Relaxed crystal structures

SrCaAgF5 (P4/mmm), relaxed in r2SCAN:
{"group": "P4/mmm", "cell": {"a": 5.903, "c": 8.67}, "sites": [["Ag", "2g", 0, 0, 0.1862], ["Sr", "2e", 0, 0.5, 0.5], ["Ca", "2h", 0.5, 0.5, 0.2471], ["F", "1c", 0.5, 0.5, 0], ["F", "1d", 0.5, 0.5, 0.5], ["F", "8r", 0.2417, 0.2417, 0.3212]]}

SrCaAgF5 (R-3m), relaxed in r2SCAN:
{"group": "R-3m", "cell": {"a": 4.01, "c": 52.711}, "sites": [["Ag", "6c", 0, 0, 0.6832], ["Ca", "6c", 0, 0, 0.4067], ["Sr", "6c", 0, 0, 0.1343], ["F", "6c", 0, 0, 0.3621], ["F", "6c", 0, 0, 0.7272], ["F", "6c", 0, 0, 0.0871], ["F", "6c", 0, 0, 0.4509], ["F", "6c", 0, 0, 0.8176]]}

SrCaAgF5 (P212121), relaxed in r2SCAN:
{"group": "P2_12_12_1", "cell": {"a": 10.068, "b": 7.182, "c": 6.282}, "sites": [["Sr", "4a", 0.157, 0.9998, 0.2877], ["Ag", "4a", 0.1916, 0.501, 0.2784], ["Ca", "4a", 0.0012, 0.2381, 0.8035], ["F", "4a", 0.4033, 0.0364, 0.4079], ["F", "4a", 0.4234, 0.4819, 0.4243], ["F", "4a", 0.1843, 0.2244, 0.5925], ["F", "4a", 0.4917, 0.2713, 0.8178], ["F", "4a", 0.2835, 0.2321, 0.0771]]}

NaSrCaF5 (P212121), relaxed in r2SCAN:
{"group": "P2_12_12_1", "cell": {"a": 10.055, "b": 7.057, "c": 6.325}, "sites": [["Sr", "4a", 0.1602, 1.0053, 0.2879], ["Na", "4a", 0.1964, 0.5209, 0.2294], ["Ca", "4a", -0.0007, 0.236, 0.8088], ["F", "4a", 0.4018, 0.04, 0.4089], ["F", "4a", 0.4112, 0.4839, 0.4102], ["F", "4a", 0.1834, 0.2251, 0.5976], ["F", "4a", 0.4879, 0.2716, 0.8138], ["F", "4a", 0.2815, 0.2415, 0.0736]]}

SrCaAgF5 (Pna21), relaxed in r2SCAN:
{"group": "Pna2_1", "cell": {"a": 10.228, "b": 6.249, "c": 7.067}, "sites": [["Sr", "4a", 0.1725, 0.0258, 0], ["Ag", "4a", 0.1706, 0.0309, 0.4967], ["Ca", "4a", 0.0042, 0.5558, 0.2433], ["F", "4a", 0.4055, 0.1523, 0.0238], ["F", "4a", 0.4063, 0.1581, 0.4646], ["F", "4a", 0.182, 0.3332, 0.2469], ["F", "4a", 0.5044, 0.5623, 0.2493], ["F", "4a", 0.2903, 0.8118, 0.248]]}

SrCaAgF5 (P21/c), relaxed in r2SCAN:
{"group": "P2_1/c", "cell": {"a": 7.108, "b": 6.419, "c": 10.173, "beta": 91.19}, "sites": [["Ag", "4e", 0.4868, -0.0045, 0.174], ["Sr", "4e", -0.0104, 0.0395, 0.1714], ["Ca", "4e", 0.2551, 0.44, 0.9979], ["F", "4e", 0.9664, 0.1709, 0.4147], ["F", "4e", 0.2452, 0.0646, 0.9995], ["F", "4e", 0.5251, 0.1345, 0.3944], ["F", "4e", 0.2233, 0.3178, 0.21], ["F", "4e", 0.7893, 0.3501, 0.1805]]}

SrCaAgF5 (P4/nmm), relaxed in r2SCAN:
{"group": "P4/nmm", "origin": 2, "cell": {"a": 3.989, "c": 14.589}, "sites": [["Ag", "2c", 0.25, 0.25, 0.9793], ["Sr", "2c", 0.25, 0.25, 0.216], ["Ca", "2c", 0.25, 0.25, 0.5913], ["F", "2b", 0.75, 0.25, 0.5], ["F", "4f", 0.75, 0.25, 0.114], ["F", "4f", 0.75, 0.25, 0.3168]]}

SrCaAgF5 (P4/nmm), relaxed in r2SCAN:
{"group": "P4/nmm", "origin": 2, "cell": {"a": 4, "c": 72.214}, "sites": [["Ag", "2c", 0.25, 0.25, 0.9988], ["Ag", "2c", 0.25, 0.25, 0.0425], ["Ag", "2c", 0.25, 0.25, 0.0855], ["Ag", "2c", 0.25, 0.25, 0.9544], ["Ag", "2c", 0.25, 0.25, 0.9086], ["Sr", "2c", 0.25, 0.25, 0.1318], ["Sr", "2c", 0.25, 0.25, 0.8274], ["Sr", "2c", 0.25, 0.25, 0.2134], ["Sr", "2c", 0.25, 0.25, 0.7458], ["Sr", "2c", 0.25, 0.25, 0.295], ["Ca", "2c", 0.25, 0.25, 0.6661], ["Ca", "2c", 0.25, 0.25, 0.3708], ["Ca", "2c", 0.25, 0.25, 0.5923], ["Ca", "2c", 0.25, 0.25, 0.4446], ["Ca", "2c", 0.25, 0.25, 0.5185], ["F", "2b", 0.75, 0.25, 0.5], ["F", "4f", 0.75, 0.25, 0.022], ["F", "4f", 0.75, 0.25, 0.0662], ["F", "4f", 0.75, 0.25, 0.1111], ["F", "4f", 0.75, 0.25, 0.1522], ["F", "4f", 0.75, 0.25, 0.193], ["F", "4f", 0.75, 0.25, 0.2338], ["F", "4f", 0.75, 0.25, 0.2746], ["F", "4f", 0.75, 0.25, 0.3154], ["F", "4f", 0.75, 0.25, 0.3524], ["F", "4f", 0.75, 0.25, 0.3893], ["F", "4f", 0.75, 0.25, 0.4262], ["F", "4f", 0.75, 0.25, 0.4631]]}

SrCaAgF5 (Immm), relaxed in r2SCAN:
{"group": "Immm", "cell": {"a": 3.978, "b": 5.65, "c": 103.491}, "sites": [["Ag", "2a", 0, 0, 0], ["Ag", "2d", 0.5, 0, 0.5], ["Ag", "4i", 0, 0, 0.05], ["Ag", "4i", 0, 0, 0.4794], ["Ag", "4j", 0.5, 0, 0.027], ["Ag", "4j", 0.5, 0, 0.4582], ["Sr", "4i", 0, 0, 0.0889], ["Sr", "4i", 0, 0, 0.1295], ["Sr", "4i", 0, 0, 0.3504], ["Sr", "4i", 0, 0, 0.3908], ["Sr", "4i", 0, 0, 0.4311], ["Ca", "4i", 0, 0, 0.1687], ["Ca", "4i", 0, 0, 0.2049], ["Ca", "4i", 0, 0, 0.241], ["Ca", "4i", 0, 0, 0.2771], ["Ca", "4i", 0, 0, 0.3131], ["F", "4h", 0, 0.2524, 0.5], ["F", "8l", 0, 0.239, 0.4527], ["F", "8l", 0, 0.2411, 0.1499], ["F", "8l", 0, 0.2443, 0.0224], ["F", "8l", 0, 0.2446, 0.1092], ["F", "8l", 0, 0.2448, 0.3706], ["F", "8l", 0, 0.2446, 0.411], ["F", "8l", 0, 0.2508, 0.0689], ["F", "8l", 0, 0.2534, 0.2229], ["F", "8l", 0, 0.2534, 0.259], ["F", "8l", 0, 0.2534, 0.2951], ["F", "8l", 0, 0.2538, 0.1868], ["F", "8l", 0, 0.2581, 0.331]]}

SrCaAgF5 (Cmcm), relaxed in r2SCAN:
{"group": "Cmcm", "cell": {"a": 3.96, "b": 104.343, "c": 5.644}, "sites": [["Ag", "4c", 0, 0.0038, 0.25], ["Ag", "4c", 0, 0.529, 0.25], ["Ag", "4c", 0, 0.4805, 0.25], ["Ag", "4c", 0, 0.0513, 0.25], ["Ag", "4c", 0, 0.9577, 0.25], ["Sr", "4c", 0, 0.4301, 0.25], ["Sr", "4c", 0, 0.0899, 0.25], ["Sr", "4c", 0, 0.39, 0.25], ["Sr", "4c", 0, 0.1302, 0.25], ["Sr", "4c", 0, 0.3498, 0.25], ["Ca", "4c", 0, 0.1692, 0.25], ["Ca", "4c", 0, 0.3128, 0.25], ["Ca", "4c", 0, 0.2051, 0.25], ["Ca", "4c", 0, 0.2769, 0.25], ["Ca", "4c", 0, 0.241, 0.25], ["F", "4b", 0, 0.5, 0], ["F", "8f", 0, 0.0233, 0.4967], ["F", "8f", 0, 0.5484, 0.5117], ["F", "8f", 0, 0.07, 0.4999], ["F", "8f", 0, 0.5899, 0.5062], ["F", "8f", 0, 0.11, 0.4939], ["F", "8f", 0, 0.6301, 0.506], ["F", "8f", 0, 0.1505, 0.4905], ["F", "8f", 0, 0.6695, 0.4923], ["F", "8f", 0, 0.1872, 0.5035], ["F", "8f", 0, 0.7052, 0.4968], ["F", "8f", 0, 0.2231, 0.5031], ["F", "8f", 0, 0.741, 0.4969]]}

SrCaAgF5 (Pnma), relaxed in r2SCAN:
{"group": "Pnma", "cell": {"a": 10.204, "b": 7.103, "c": 6.296}, "sites": [["Ca", "4a", 0, 0, 0], ["Sr", "4c", 0.3297, 0.25, 0.0289], ["Ag", "4c", 0.3322, 0.75, 0.0366], ["F", "4b", 0, 0, 0.5], ["F", "4c", 0.0931, 0.25, 0.1573], ["F", "4c", 0.093, 0.75, 0.1615], ["F", "8d", 0.3047, 0.0011, 0.327]]}

SrCaAgF5 (Cmcm), relaxed in r2SCAN:
{"group": "Cmcm", "cell": {"a": 3.994, "b": 20.948, "c": 5.603}, "sites": [["Ag", "4c", 0, 0.0236, 0.25], ["Sr", "4c", 0, 0.3906, 0.25], ["Ca", "4c", 0, 0.2057, 0.25], ["F", "4b", 0, 0.5, 0], ["F", "8f", 0, 0.1146, 0.4993], ["F", "8f", 0, 0.706, 0.4926]]}

SrCaAgF5 (Pmmn), relaxed in r2SCAN:
{"group": "Pmmn", "origin": 2, "cell": {"a": 3.957, "b": 5.688, "c": 20.709}, "sites": [["Ag", "2a", 0.25, 0.25, 0.0759], ["Ag", "2b", 0.25, 0.75, 0.029], ["Sr", "2a", 0.25, 0.25, 0.2585], ["Sr", "2a", 0.25, 0.25, 0.6409], ["Ca", "2a", 0.25, 0.25, 0.4544], ["Ca", "2a", 0.25, 0.25, 0.8349], ["F", "4e", 0.25, 0.0097, 0.3605], ["F", "4e", 0.25, 0.0088, 0.7423], ["F", "4e", 0.25, 0.0176, 0.934], ["F", "4e", 0.25, 0.5084, 0.544], ["F", "4e", 0.25, 0.5204, 0.1639]]}
